Relaxed surfaces of ZnGeF6 (R-3)

Miller indices refer to the conventional cell with roughly a = 4.9 Å, c = 13.3 Å. A slab's termination, or an adsorbate's site, needn't be the most stable one. Unless it was free, the lattice is the bulk crystal's, which may come from another functional.

A (01-12) slab (18 F, 3 Ge and 3 Zn atoms), relaxed in r2SCAN:
24
Lattice="4.9598 0 0 0 5.2717 0 0 0 24.5249" pbc="T T F"
F 4.428 0.177 6.937
F 1.001 1.819 8.164
F 1.531 4.58 8.196
Ge 0.047 0.309 8.55
Zn 2.492 2.963 8.775
F 3.571 1.338 9.033
F 4.121 4.053 9.049
F 0.597 0.45 10.284
F 1.783 3.097 10.621
F 3.913 2.265 11.764
F 3.343 4.752 11.788
Zn 0 0.605 12.262
Ge 2.48 3.241 12.262
F 1.617 1.73 12.737
F 1.047 4.218 12.761
F 3.177 3.385 13.904
F 4.363 0.761 14.241
F 0.839 2.43 15.476
F 1.389 5.145 15.492
Zn 2.468 3.519 15.75
Ge 4.913 0.902 15.975
F 3.429 1.903 16.329
F 3.959 4.663 16.361
F 0.532 1.033 17.588
